Relaxed structures from a DFT study of gaseous InMeCl; name: chloro(methyl)indium

They can include metastable forms and fragments. An ion may have rearranged or come apart. Learned potentials proposed many of the starting structures.

The neutral form of InMeCl (1 C, 1 Cl, 3 H and 1 In atoms, doublet), relaxed in ωB97X-D3(BJ):
6
pbc="F F F"
In -1.092 -1.066 0.097
C 0.111 0.762 0.231
H 0.357 1.05 -0.793
H -0.434 1.554 0.739
H 1.02 0.5 0.774
Cl 0.038 -2.8 -1.049

The cation of InMeCl (1 C, 1 Cl, 3 H and 1 In atoms, charge +1, singlet), relaxed in ωB97X-D3(BJ):
6
pbc="F F F"
In -0.371 -1.084 -0.304
C 0.279 0.819 0.231
H 0.775 1.257 -0.635
H -0.596 1.402 0.517
H 0.97 0.713 1.067
Cl -1.057 -3.107 -0.875

The anion of InMeCl (1 C, 1 Cl, 3 H and 1 In atoms, charge -1, singlet), relaxed in ωB97X-D3(BJ):
6
pbc="F F F"
In -1.414 -0.959 0.359
C 0.135 0.685 0.191
H 0.345 0.884 -0.868
H -0.182 1.62 0.671
H 1.073 0.352 0.653
Cl 0.043 -2.583 -1.007
